Relaxed structures: CdGaSbTe

Biaxial strain was applied to CdGaSbTe in the (0001) plane. Positive strain is tensile. Indices refer to the conventional cell of the ordered crystal (R3m). The atoms and the rest of the lattice relaxed, so that the only stress is the imposed one.

CdGaSbTe (R3m), relaxed in B3PW91 (VASP):
{"group": "R3m", "cell": {"a": 4.459, "c": 22.39}, "sites": [["Cd", "3a", 0, 0, 0.9995], ["Ga", "3a", 0, 0, 0.5047], ["Sb", "3a", 0, 0, 0.8744], ["Te", "3a", 0, 0, 0.3848]]}

CdGaSbTe (R3m), +0.75% biaxial strain in the (0001) plane, relaxed in r2SCAN (our DFT code):
{"group": "R3m", "cell": {"a": 4.479, "c": 22.242}, "sites": [["Cd", "3a", 0, 0, 0.9998], ["Ga", "3a", 0, 0, 0.5049], ["Sb", "3a", 0, 0, 0.8742], ["Te", "3a", 0, 0, 0.3845]]}

CdGaSbTe (R3m), +0.75% biaxial strain in the (0001) plane, relaxed in PBEsol (VASP):
{"group": "R3m", "cell": {"a": 4.456, "c": 22.034}, "sites": [["Cd", "3a", 0, 0, 0.9999], ["Ga", "3a", 0, 0, 0.495], ["Sb", "3a", 0, 0, 0.1257], ["Te", "3a", 0, 0, 0.6161]]}

CdGaSbTe (R3m), +0.75% biaxial strain in the (0001) plane, relaxed in LDA (our DFT code):
{"group": "R3m", "cell": {"a": 4.406, "c": 21.765}, "sites": [["Cd", "3a", 0, 0, 0.0002], ["Ga", "3a", 0, 0, 0.505], ["Sb", "3a", 0, 0, 0.8745], ["Te", "3a", 0, 0, 0.3837]]}

CdGaSbTe (R3m), +0.75% biaxial strain in the (0001) plane, relaxed in HSE06 (our DFT code):
{"group": "R3m", "cell": {"a": 4.485, "c": 22.243}, "sites": [["Cd", "3a", 0, 0, 0.9999], ["Ga", "3a", 0, 0, 0.4952], ["Sb", "3a", 0, 0, 0.1259], ["Te", "3a", 0, 0, 0.6156]]}

CdGaSbTe (R3m), +0.75% biaxial strain in the (0001) plane, relaxed in B3PW91 (VASP):
{"group": "R3m", "cell": {"a": 4.492, "c": 22.299}, "sites": [["Cd", "3a", 0, 0, 0], ["Ga", "3a", 0, 0, 0.5049], ["Sb", "3a", 0, 0, 0.8742], ["Te", "3a", 0, 0, 0.3844]]}

CdGaSbTe (R3m), +0.75% biaxial strain in the (0001) plane, relaxed in optB88-vdW (CP2K):
{"group": "R3m", "cell": {"a": 4.56, "c": 22.584}, "sites": [["Cd", "3a", 0, 0, 0.0001], ["Ga", "3a", 0, 0, 0.4949], ["Sb", "3a", 0, 0, 0.1258], ["Te", "3a", 0, 0, 0.6158]]}

CdGaSbTe (R3m), +1.5% biaxial strain in the (0001) plane, relaxed in r2SCAN (our DFT code):
{"group": "R3m", "cell": {"a": 4.512, "c": 22.15}, "sites": [["Cd", "3a", 0, 0, 0.0003], ["Ga", "3a", 0, 0, 0.5051], ["Sb", "3a", 0, 0, 0.874], ["Te", "3a", 0, 0, 0.3841]]}

CdGaSbTe (R3m), +1.5% biaxial strain in the (0001) plane, relaxed in PBEsol (VASP):
{"group": "R3m", "cell": {"a": 4.49, "c": 21.926}, "sites": [["Cd", "3a", 0, 0, 0.0006], ["Ga", "3a", 0, 0, 0.5052], ["Sb", "3a", 0, 0, 0.8741], ["Te", "3a", 0, 0, 0.3835]]}

CdGaSbTe (R3m), +1.5% biaxial strain in the (0001) plane, relaxed in LDA (our DFT code):
{"group": "R3m", "cell": {"a": 4.439, "c": 21.653}, "sites": [["Cd", "3a", 0, 0, 0.0007], ["Ga", "3a", 0, 0, 0.5053], ["Sb", "3a", 0, 0, 0.8742], ["Te", "3a", 0, 0, 0.3832]]}

CdGaSbTe (R3m), +1.5% biaxial strain in the (0001) plane, relaxed in HSE06 (our DFT code):
{"group": "R3m", "cell": {"a": 4.518, "c": 22.153}, "sites": [["Cd", "3a", 0, 0, 0.9995], ["Ga", "3a", 0, 0, 0.495], ["Sb", "3a", 0, 0, 0.1261], ["Te", "3a", 0, 0, 0.616]]}

CdGaSbTe (R3m), +1.5% biaxial strain in the (0001) plane, relaxed in B3PW91 (VASP):
{"group": "R3m", "cell": {"a": 4.526, "c": 22.21}, "sites": [["Cd", "3a", 0, 0, 0.0004], ["Ga", "3a", 0, 0, 0.505], ["Sb", "3a", 0, 0, 0.874], ["Te", "3a", 0, 0, 0.384]]}

CdGaSbTe (R3m), +1.5% biaxial strain in the (0001) plane, relaxed in optB88-vdW (CP2K):
{"group": "R3m", "cell": {"a": 4.594, "c": 22.467}, "sites": [["Cd", "3a", 0, 0, 0.9998], ["Ga", "3a", 0, 0, 0.4944], ["Sb", "3a", 0, 0, 0.1261], ["Te", "3a", 0, 0, 0.6164]]}

CdGaSbTe (R3m), +2.25% biaxial strain in the (0001) plane, relaxed in r2SCAN (our DFT code):
{"group": "R3m", "cell": {"a": 4.545, "c": 22.05}, "sites": [["Cd", "3a", 0, 0, 0.0007], ["Ga", "3a", 0, 0, 0.5053], ["Sb", "3a", 0, 0, 0.8737], ["Te", "3a", 0, 0, 0.3837]]}

CdGaSbTe (R3m), +2.25% biaxial strain in the (0001) plane, relaxed in PBEsol (VASP):
{"group": "R3m", "cell": {"a": 4.523, "c": 21.825}, "sites": [["Cd", "3a", 0, 0, 0.9989], ["Ga", "3a", 0, 0, 0.4945], ["Sb", "3a", 0, 0, 0.1262], ["Te", "3a", 0, 0, 0.617]]}

CdGaSbTe (R3m), +2.25% biaxial strain in the (0001) plane, relaxed in LDA (our DFT code):
{"group": "R3m", "cell": {"a": 4.472, "c": 21.556}, "sites": [["Cd", "3a", 0, 0, 0.0012], ["Ga", "3a", 0, 0, 0.5055], ["Sb", "3a", 0, 0, 0.874], ["Te", "3a", 0, 0, 0.3827]]}

CdGaSbTe (R3m), +2.25% biaxial strain in the (0001) plane, relaxed in HSE06 (our DFT code):
{"group": "R3m", "cell": {"a": 4.551, "c": 22.088}, "sites": [["Cd", "3a", 0, 0, 0.0009], ["Ga", "3a", 0, 0, 0.505], ["Sb", "3a", 0, 0, 0.8739], ["Te", "3a", 0, 0, 0.3837]]}

CdGaSbTe (R3m), +2.25% biaxial strain in the (0001) plane, relaxed in B3PW91 (VASP):
{"group": "R3m", "cell": {"a": 4.559, "c": 22.136}, "sites": [["Cd", "3a", 0, 0, 0.9992], ["Ga", "3a", 0, 0, 0.495], ["Sb", "3a", 0, 0, 0.126], ["Te", "3a", 0, 0, 0.6164]]}

CdGaSbTe (R3m), +2.25% biaxial strain in the (0001) plane, relaxed in optB88-vdW (CP2K):
{"group": "R3m", "cell": {"a": 4.628, "c": 22.357}, "sites": [["Cd", "3a", 0, 0, 0.9994], ["Ga", "3a", 0, 0, 0.494], ["Sb", "3a", 0, 0, 0.1264], ["Te", "3a", 0, 0, 0.6168]]}

CdGaSbTe (R3m), +2.25% biaxial strain in the (0001) plane, other dimensions held, relaxed in r2SCAN (our DFT code):
{"group": "R3m", "cell": {"a": 4.545, "c": 22.335}, "sites": [["Cd", "3a", 0, 0, 0.0003], ["Ga", "3a", 0, 0, 0.5049], ["Sb", "3a", 0, 0, 0.8741], ["Te", "3a", 0, 0, 0.3841]]}

CdGaSbTe (R3m), +2.25% biaxial strain in the (0001) plane, other dimensions held, relaxed in PBEsol (VASP):
{"group": "R3m", "cell": {"a": 4.523, "c": 22.132}, "sites": [["Cd", "3a", 0, 0, 0.9994], ["Ga", "3a", 0, 0, 0.4949], ["Sb", "3a", 0, 0, 0.1258], ["Te", "3a", 0, 0, 0.6165]]}

CdGaSbTe (R3m), +2.25% biaxial strain in the (0001) plane, other dimensions held, relaxed in LDA (our DFT code):
{"group": "R3m", "cell": {"a": 4.472, "c": 21.866}, "sites": [["Cd", "3a", 0, 0, 0.0007], ["Ga", "3a", 0, 0, 0.5051], ["Sb", "3a", 0, 0, 0.8743], ["Te", "3a", 0, 0, 0.3832]]}

CdGaSbTe (R3m), +2.25% biaxial strain in the (0001) plane, other dimensions held, relaxed in HSE06 (our DFT code):
{"group": "R3m", "cell": {"a": 4.551, "c": 22.334}, "sites": [["Cd", "3a", 0, 0, 0.0006], ["Ga", "3a", 0, 0, 0.5048], ["Sb", "3a", 0, 0, 0.874], ["Te", "3a", 0, 0, 0.3841]]}

CdGaSbTe (R3m), +2.25% biaxial strain in the (0001) plane, other dimensions held, relaxed in B3PW91 (VASP):
{"group": "R3m", "cell": {"a": 4.559, "c": 22.389}, "sites": [["Cd", "3a", 0, 0, 0.9995], ["Ga", "3a", 0, 0, 0.4952], ["Sb", "3a", 0, 0, 0.1259], ["Te", "3a", 0, 0, 0.616]]}

CdGaSbTe (R3m), +2.25% biaxial strain in the (0001) plane, other dimensions held, relaxed in optB88-vdW (CP2K):
{"group": "R3m", "cell": {"a": 4.628, "c": 22.686}, "sites": [["Cd", "3a", 0, 0, 0.9997], ["Ga", "3a", 0, 0, 0.4947], ["Sb", "3a", 0, 0, 0.1259], ["Te", "3a", 0, 0, 0.6163]]}
